Relaxed point defects in ZnAl4NiO8 (R3m)

Each is one defect in a periodic cell, named by the atoms that it adds and removes. Nearby atoms may have rearranged, and its site needn't be the most stable one. Unless it was free, the lattice is the bulk crystal's, which may come from another functional.

One O vacancy (Al32Ni8O63Zn8), relaxed in r2SCAN:
111
Lattice="5.6907 -9.8566 0 -17.0721 9.8566 0 5.6907 -3.2855 -9.3442" pbc="T T T"
Al 5.727 -8.248 -9.32
Al -1.45 -5.733 -9.328
Al -2.852 -3.318 -9.336
Al -4.309 -0.798 -9.304
Al -1.398 -0.8 -9.336
Al 1.394 -0.806 -9.328
Al -9.91 4.092 -9.32
O 4.4 -9.099 -8.327
O 7.059 -9.102 -8.32
O 0.017 -6.556 -8.259
O 2.849 -6.435 -8.342
O -1.547 -4.175 -8.328
O 1.543 -4.177 -8.335
O 4.152 -4.178 -8.342
O 2.841 -1.666 -8.259
O -5.737 -1.469 -8.315
O -0.003 -1.501 -8.328
O -4.442 0.775 -8.315
O -8.506 3.366 -8.32
O -9.837 5.668 -8.327
O 5.701 -6.577 -8.247
O -2.865 -1.631 -8.242
Zn -8.191 1.443 -7.747
Zn -5.689 -3.28 -7.631
Zn -0.002 -3.284 -7.625
Zn -2.85 1.639 -7.631
Ni -5.965 0.158 -7.168
Ni 5.714 -9.847 -7.027
Ni 2.851 -4.932 -7.03
Ni -8.533 4.903 -7.027
Al -0.003 -6.564 -6.375
Al 5.705 -6.58 -6.375
Al -2.869 -1.629 -6.362
Al 2.838 -1.643 -6.375
O 5.687 -8.269 -5.716
O 2.847 -8.211 -5.697
O -1.465 -5.717 -5.719
O 1.471 -5.721 -5.725
O 4.229 -5.727 -5.722
O -2.849 -3.337 -5.726
O 0.001 -3.286 -5.689
O 2.845 -3.342 -5.725
O -7.084 -0.788 -5.728
O -4.341 -0.779 -5.746
O -1.379 -0.793 -5.726
O 1.373 -0.801 -5.719
O -8.535 1.642 -5.708
O -5.705 1.601 -5.728
O -9.913 4.137 -5.716
O -11.383 6.568 -5.697
Al 2.846 -6.605 -4.675
Al -4.293 -4.089 -4.673
Al -1.398 -4.09 -4.67
Al 1.395 -4.091 -4.671
Al -5.688 -1.659 -4.704
Al -0.002 -1.673 -4.67
Al -9.924 0.844 -4.689
Al -7.155 0.845 -4.666
Al -4.252 0.827 -4.704
Al -1.451 0.834 -4.673
Al -8.538 3.244 -4.689
Al -12.774 5.767 -4.675
O 4.144 -7.464 -3.655
O 0.002 -4.791 -3.662
O -6.992 -2.526 -3.674
O -4.394 -2.525 -3.674
O -1.301 -2.534 -3.66
O 1.305 -2.534 -3.662
O -8.546 0.145 -3.651
O -2.855 0.14 -3.674
O -9.846 2.399 -3.659
O -7.244 2.401 -3.651
O -4.154 2.39 -3.674
O -11.381 5.071 -3.655
O -2.843 -4.923 -3.576
O 2.85 -4.931 -3.571
O -5.704 0.008 -3.582
O -0.003 -0.004 -3.576
Zn -8.535 -1.642 -2.956
Zn -2.849 -1.641 -2.968
Zn -5.691 3.284 -2.956
Zn -11.387 3.289 -2.949
Ni -5.692 -3.27 -2.365
Ni 0.006 -3.289 -2.354
Ni -2.859 1.636 -2.365
Ni -8.551 1.651 -2.346
Al -2.828 -4.923 -1.709
Al 2.851 -4.932 -1.701
Al -5.7 0.006 -1.711
Al 0.004 -0.017 -1.709
O -4.303 -4.073 -1.062
O 1.388 -4.087 -1.052
O -5.694 -1.692 -1.053
O -4.227 0.849 -1.053
O -1.47 0.835 -1.062
O 0.009 -6.569 -1.009
O 2.868 -6.626 -1.03
O -1.363 -4.085 -1.046
O 0.011 -1.705 -1.046
O -2.842 -1.645 -1.025
O -9.934 0.86 -1.028
O -7.17 0.854 -1.043
O -8.558 3.245 -1.028
O -11.434 3.316 -0.973
O -12.745 5.758 -1.03
O -14.224 8.205 -1.009
Al 4.279 -7.43 -0.02
Al -1.438 -2.455 -0.002
Al -4.233 -2.437 -0.006
Al -2.851 -0.044 -0.006
Al -11.343 4.938 -0.02
